Relaxed crystal structures

Cs4HfO4 (Ibam), relaxed in r2SCAN+rVV10:
{"group": "Ibam", "cell": {"a": 7.24, "b": 10.897, "c": 12.846}, "sites": [["Cs", "8g", 0, 0.3328, 0.25], ["Cs", "8j", 0.1578, 0.1326, 0], ["Hf", "4a", 0, 0, 0.25], ["O", "16k", 0.1466, 0.1036, 0.3427]]}

Cs3RbTaO4 (Ima2), relaxed in r2SCAN+rVV10:
{"group": "Ima2", "cell": {"a": 14.14, "b": 11.793, "c": 7.263}, "sites": [["Ta", "4a", 0, 0, 0], ["Rb", "4b", 0.25, 0.0679, 1.0563], ["Cs", "4b", 0.25, 0.6652, 0.1816], ["Cs", "8c", 0.0378, 0.3422, 0.0318], ["O", "8c", 0.0588, 0.1096, 0.1429], ["O", "8c", 0.0915, 0.9343, 0.8496]]}

Cs3RbHfO4 (Ima2), relaxed in r2SCAN+rVV10:
{"group": "Ima2", "cell": {"a": 12.69, "b": 10.807, "c": 7.241}, "sites": [["Hf", "4a", 0, 0, 0], ["Rb", "4b", 0.25, 0.0867, 0.8687], ["Cs", "4b", 0.25, 0.8359, 0.1866], ["Cs", "8c", 0.0285, 0.3343, 0.009], ["O", "8c", 0.0979, 0.0967, 0.1474], ["O", "8c", 0.0897, 0.8888, 0.8531]]}

CsRbNa2HfO4 (Ima2), relaxed in r2SCAN+rVV10:
{"group": "Ima2", "cell": {"a": 12.436, "b": 9.535, "c": 5.801}, "sites": [["Hf", "4a", 0, 0, 0], ["Rb", "4b", 0.25, 0.1366, 0.8122], ["Cs", "4b", 0.25, 0.8751, 0.3203], ["Na", "8c", 0.0031, 0.3147, 0.0045], ["O", "8c", 0.0914, 0.1246, 0.1841], ["O", "8c", 0.0937, 0.8839, 0.8102]]}

CsRbK2HfO4 (Ima2), relaxed in r2SCAN+rVV10:
{"group": "Ima2", "cell": {"a": 12.583, "b": 9.759, "c": 6.695}, "sites": [["Hf", "4a", 0, 0, 0], ["Rb", "4b", 0.25, 0.1421, 0.84], ["Cs", "4b", 0.25, 0.8536, 0.199], ["K", "8c", 0.0017, 0.3374, 0.002], ["O", "8c", 0.0926, 0.1176, 0.1609], ["O", "8c", 0.0947, 0.8878, 0.837]]}

CsNa2TlHfO4 (Ima2), relaxed in r2SCAN+rVV10:
{"group": "Ima2", "cell": {"a": 12.209, "b": 9.964, "c": 5.788}, "sites": [["Hf", "4a", 0, 0, 0], ["Tl", "4b", 0.25, 0.1295, 0.9147], ["Cs", "4b", 0.25, 0.8729, 0.4246], ["Na", "8c", 0.0253, 0.3082, 0.0082], ["O", "8c", 0.1048, 0.1045, 0.1889], ["O", "8c", 0.0761, 0.8688, 0.8136]]}

CsRbCu2TiO4 (Ima2), relaxed in r2SCAN+rVV10:
{"group": "Ima2", "cell": {"a": 11.974, "b": 9.645, "c": 5.62}, "sites": [["Ti", "4a", 0, 0, 0], ["Rb", "4b", 0.25, 0.1402, 0.7976], ["Cs", "4b", 0.25, 0.8836, 0.3583], ["Cu", "8c", -0.0053, 0.257, 0.2389], ["O", "8c", 0.0909, 0.1143, 0.1792], ["O", "8c", 0.0985, 0.9008, 0.815]]}

Cs2Na2HfO4 (Ibam), relaxed in r2SCAN+rVV10:
{"group": "Ibam", "cell": {"a": 5.793, "b": 9.739, "c": 12.62}, "sites": [["Cs", "8j", 0.2455, 0.3702, 0], ["Na", "8g", 0, 0.3107, 0.25], ["Hf", "4a", 0, 0, 0.25], ["O", "16k", 0.186, 0.1198, 0.1596]]}

CsRbNa2TiO4 (Ima2), relaxed in r2SCAN+rVV10:
{"group": "Ima2", "cell": {"a": 12.174, "b": 9.317, "c": 5.714}, "sites": [["Ti", "4a", 0, 0, 0], ["Rb", "4b", 0.25, 0.132, 0.8005], ["Cs", "4b", 0.25, 0.8772, 0.2864], ["Na", "8c", 0.0007, 0.3153, 0.0041], ["O", "8c", 0.0872, 0.1184, 0.1763], ["O", "8c", 0.0911, 0.8898, 0.8219]]}

CsRbNa2ZrO4 (Ima2), relaxed in r2SCAN+rVV10:
{"group": "Ima2", "cell": {"a": 12.466, "b": 9.569, "c": 5.809}, "sites": [["Zr", "4a", 0, 0, 0], ["Rb", "4b", 0.25, 0.1374, 0.8132], ["Cs", "4b", 0.25, 0.8752, 0.3242], ["Na", "8c", 0.0033, 0.314, 0.0043], ["O", "8c", 0.0922, 0.1256, 0.1851], ["O", "8c", 0.094, 0.8827, 0.8088]]}

CsNa2TlSiO4 (Ima2), relaxed in r2SCAN+rVV10:
{"group": "Ima2", "cell": {"a": 11.47, "b": 9.354, "c": 5.617}, "sites": [["Si", "4a", 0, 0, 0], ["Tl", "4b", 0.25, 0.1161, 0.871], ["Cs", "4b", 0.25, 0.8727, 0.3676], ["Na", "8c", 0.0208, 0.3141, 0.0162], ["O", "8c", 0.0877, 0.0973, 0.1683], ["O", "8c", 0.0811, 0.893, 0.8374]]}

CsLi2TlTiO4 (Ima2), relaxed in r2SCAN+rVV10:
{"group": "Ima2", "cell": {"a": 11.879, "b": 9.296, "c": 5.073}, "sites": [["Ti", "4a", 0, 0, 0], ["Tl", "4b", 0.25, 0.1456, 0.8583], ["Cs", "4b", 0.25, 0.8821, 0.3615], ["Li", "8c", 0.0078, 0.2895, 0.0072], ["O", "8c", 0.0881, 0.1234, 0.199], ["O", "8c", 0.0782, 0.8725, 0.8042]]}

CsLi2TlSiO4 (Ima2), relaxed in PBEsol:
{"group": "Ima2", "cell": {"a": 11.625, "b": 8.844, "c": 5.083}, "sites": [["Si", "4a", 0, 0, 0], ["Tl", "4b", 0.25, 0.1396, 0.8586], ["Cs", "4b", 0.25, 0.8822, 0.3573], ["Li", "8c", 0.0044, 0.2979, 0.0136], ["O", "8c", 0.0773, 0.116, 0.1883], ["O", "8c", 0.0811, 0.8877, 0.8199]]}

CsLi2TlSiO4 (Ima2), relaxed in r2SCAN+rVV10:
{"group": "Ima2", "cell": {"a": 11.647, "b": 8.835, "c": 5.062}, "sites": [["Si", "4a", 0, 0, 0], ["Tl", "4b", 0.25, 0.1401, 0.8511], ["Cs", "4b", 0.25, 0.8826, 0.351], ["Li", "8c", 0.0033, 0.2977, 0.0126], ["O", "8c", 0.076, 0.1167, 0.1872], ["O", "8c", 0.0812, 0.8892, 0.8194]]}

CsLi2TlTiO4 (Pbam), relaxed in r2SCAN+rVV10:
{"group": "Pbam", "cell": {"a": 5.023, "b": 9.247, "c": 11.789}, "sites": [["Cs", "4g", 0.2358, 0.3727, 0], ["Li", "8i", 0.0011, 0.7099, 0.2601], ["Tl", "4h", 0.236, 0.6299, 0.5], ["Ti", "4e", 0, 0, 0.2597], ["O", "8i", 0.1977, 0.8723, 0.343], ["O", "8i", 0.2018, 0.1224, 0.1741]]}

CsLi2TlTiO4 (P-1), relaxed in r2SCAN+rVV10:
{"group": "P-1", "cell": {"a": 7.025, "b": 9.121, "c": 5.011, "alpha": 90.96, "beta": 116.24, "gamma": 89.29}, "sites": [["Ti", "2i", 1.0205, 0.7499, 0.7628], ["O", "2i", 0.1689, 0.8812, 0.0512], ["O", "2i", 0.1671, 0.6147, 0.6443], ["O", "2i", 0.851, 0.6273, 0.852], ["O", "2i", 0.8553, 0.8654, 0.4558], ["Li", "2i", -0.0007, 0.0401, 0.7521], ["Li", "2i", 1, 0.4548, 0.761], ["Cs", "2i", 0.4995, 0.8601, 0.7444], ["Tl", "2i", 0.4036, 0.4127, 0.6886]]}

CsLi2TlTiO4 (P1), relaxed in r2SCAN+rVV10:
{"group": "P1", "cell": {"a": 5.649, "b": 5.813, "c": 9.394, "alpha": 93.35, "beta": 106.46, "gamma": 96.15}, "sites": [["Cs", "1a", 0, 0, 0], ["Cs", "1a", 0.0137, 0.5536, 0.2639], ["Li", "1a", 0.1842, 0.6542, 0.6978], ["Li", "1a", 0.4475, 0.0217, 0.8214], ["Li", "1a", 0.7045, 0.4221, 0.8325], ["Li", "1a", 0.9403, 0.2547, 0.6812], ["Tl", "1a", 0.5972, 0.0577, 0.2786], ["Tl", "1a", 0.6613, 0.7467, 0.5844], ["Ti", "1a", 0.2663, 0.147, 0.5495], ["Ti", "1a", 0.3841, 0.5344, 0.9643], ["O", "1a", 0.0519, 0.486, 0.8592], ["O", "1a", 0.1094, 0.9649, 0.6613], ["O", "1a", 0.1269, 0.4062, 0.5571], ["O", "1a", 0.2258, 0.0418, 0.3587], ["O", "1a", 0.4421, 0.6912, 0.1436], ["O", "1a", 0.5228, 0.7019, 0.8399], ["O", "1a", 0.5319, 0.2716, 0.974], ["O", "1a", 0.5951, 0.1671, 0.6677]]}
